Relaxed surfaces of Hf2Zr2C3 (P4/mmm)

Miller indices refer to the conventional cell with roughly a = 4.7 Å, c = 4.7 Å. A slab's termination, or an adsorbate's site, needn't be the most stable one. Unless it was free, the lattice is the bulk crystal's, which may come from another functional.

A (001) slab with Zr4 beyond the crystal's formula (C12Hf8Zr12), relaxed in r2SCAN:
32
Lattice="6.6069 0 0 0 6.6069 0 0 0 24.2686" pbc="T T F"
C 1.652 1.652 7.438
C 1.652 4.955 7.438
Zr 0.159 0 7.53
Zr 3.144 3.303 7.53
Zr 3.246 0 7.618
Zr 0.058 3.303 7.618
C 3.325 0 9.78
Hf 1.652 1.652 9.839
C 6.586 3.303 9.78
Hf 1.652 4.955 9.839
Hf 4.955 1.652 9.865
Hf 4.955 4.955 9.865
Zr 0 0 12.134
Zr 3.303 0 12.134
C 1.652 1.652 12.145
C 4.955 1.652 12.124
Zr 0 3.303 12.134
Zr 3.303 3.303 12.134
C 1.652 4.955 12.145
C 4.955 4.955 12.124
Hf 1.652 1.652 14.404
Hf 4.955 1.652 14.43
Hf 1.652 4.955 14.404
Hf 4.955 4.955 14.43
C 3.282 0 14.488
C 0.021 3.303 14.488
Zr 3.361 0 16.65
Zr 6.447 0 16.739
Zr 3.463 3.303 16.739
Zr 6.549 3.303 16.65
C 4.955 1.652 16.831
C 4.955 4.955 16.831

A (001) slab with Hf4 beyond the crystal's formula (C12Hf12Zr8), relaxed in r2SCAN:
32
Lattice="6.6069 0 0 0 6.6069 0 0 0 24.2686" pbc="T T F"
C 3.303 0 7.458
Hf 1.718 1.586 7.643
Hf 4.889 1.586 7.643
Hf 1.718 5.021 7.643
Hf 4.889 5.021 7.643
Zr 0 0 9.839
C 1.648 1.655 9.788
C 4.958 1.655 9.788
Zr 3.303 3.303 9.839
C 1.648 4.952 9.788
C 4.958 4.952 9.788
Zr 3.303 0 9.912
Zr 0 3.303 9.898
C 3.303 0 12.134
Hf 1.652 1.651 12.134
Hf 4.955 1.651 12.134
C 0 3.303 12.134
Hf 1.652 4.956 12.134
Hf 4.955 4.956 12.134
Zr 0 0 14.429
Zr 3.303 0 14.357
Zr 0 3.303 14.37
Zr 3.303 3.303 14.429
C 1.648 1.655 14.481
C 4.958 1.655 14.481
C 1.648 4.952 14.481
C 4.958 4.952 14.481
Hf 1.718 1.586 16.625
Hf 4.889 1.586 16.625
Hf 1.718 5.021 16.625
Hf 4.889 5.021 16.625
C 3.303 0 16.81

A (001) slab with CHf6Zr2 beyond the crystal's formula (C16Hf16Zr12), relaxed in r2SCAN:
44
Lattice="6.6069 0 0 0 6.6069 0 0 0 28.9029" pbc="T T F"
C 3.301 0.003 7.397
Hf 1.763 1.541 7.538
Hf 4.874 5.036 7.608
Hf 4.922 1.598 7.66
Hf 1.705 4.988 7.66
Zr 3.333 3.332 9.743
Zr 6.578 6.577 9.743
C 4.969 1.649 9.802
C 1.654 4.942 9.802
C 4.957 4.953 9.835
Zr 6.568 3.342 9.857
Zr 3.327 6.583 9.886
C 3.283 0.021 12.129
Hf 4.955 1.653 12.125
C 0.021 3.282 12.098
Hf 1.65 4.956 12.125
Hf 4.952 4.958 12.133
Hf 1.656 1.647 12.225
C 1.65 1.653 14.442
Zr 0 0 14.451
Zr 3.303 0 14.451
C 4.957 1.653 14.451
Zr 0 3.303 14.451
Zr 3.303 3.303 14.451
C 1.65 4.953 14.451
C 4.956 4.954 14.461
Hf 4.951 4.96 16.678
Hf 1.654 1.649 16.77
Hf 4.957 1.651 16.778
C 6.586 3.325 16.805
Hf 1.652 4.954 16.778
C 3.324 6.586 16.774
Zr 3.28 0.024 19.017
Zr 0.039 3.264 19.046
C 1.65 1.654 19.068
C 4.952 1.665 19.101
C 1.638 4.958 19.101
Zr 0.029 0.03 19.16
Zr 3.274 3.275 19.16
Hf 4.902 1.619 21.243
Hf 1.685 5.009 21.243
Hf 1.733 1.571 21.295
Hf 4.844 5.066 21.365
C 3.306 6.604 21.506

A (001) slab with C2Hf4Zr6 beyond the crystal's formula (C5Hf6Zr8), relaxed in r2SCAN:
19
Lattice="4.6718 0 0 0 4.6718 0 0 0 28.9029" pbc="T T F"
Zr 0 0 7.875
Zr 2.336 2.336 7.866
Hf 2.336 0 9.819
Hf 0 2.336 9.819
C 2.336 0 12.065
C 0 2.336 12.065
Zr 0 0 12.16
Zr 2.336 2.336 12.22
Hf 2.336 0 14.451
Hf 0 2.336 14.451
C 2.336 2.336 14.451
Zr 0 0 16.743
Zr 2.336 2.336 16.683
C 2.336 0 16.838
C 0 2.336 16.838
Hf 2.336 0 19.084
Hf 0 2.336 19.084
Zr 0 0 21.028
Zr 2.336 2.336 21.037

A (001) slab with Hf4Zr8 beyond the crystal's formula (C12Hf12Zr16), relaxed in r2SCAN:
40
Lattice="4.6718 0 0 0 9.3436 0 0 0 28.9029" pbc="T T F"
Zr 2.336 7.008 7.701
Zr 0 0.136 7.753
Zr 0 4.536 7.753
Zr 2.336 2.336 7.924
Hf 0 2.336 9.841
Hf 2.336 4.738 9.812
Hf 0 7.008 9.841
C 2.336 7.008 9.826
Hf 2.336 9.277 9.812
C 2.336 0.02 12.082
C 0 2.336 12.077
C 2.336 4.652 12.082
C 0 7.008 12.098
Zr 2.336 7.008 12.139
Zr 0 0.008 12.156
Zr 2.336 2.336 12.226
Zr 0 4.664 12.156
C 2.336 2.336 14.424
Hf 0 7.008 14.415
Hf 2.336 0 14.451
Hf 0 2.336 14.488
Hf 2.336 4.672 14.451
C 2.336 7.008 14.479
Zr 0 4.68 16.747
Zr 2.336 7.008 16.677
Zr 0 9.336 16.747
C 0 2.336 16.805
Zr 2.336 2.336 16.764
C 2.336 4.691 16.82
C 0 7.008 16.826
C 2.336 9.324 16.82
Hf 2.336 0.066 19.091
Hf 0 2.336 19.062
C 2.336 2.336 19.077
Hf 2.336 4.605 19.091
Hf 0 7.008 19.062
Zr 2.336 7.008 20.979
Zr 0 4.808 21.149
Zr 0 9.207 21.149
Zr 2.336 2.336 21.202
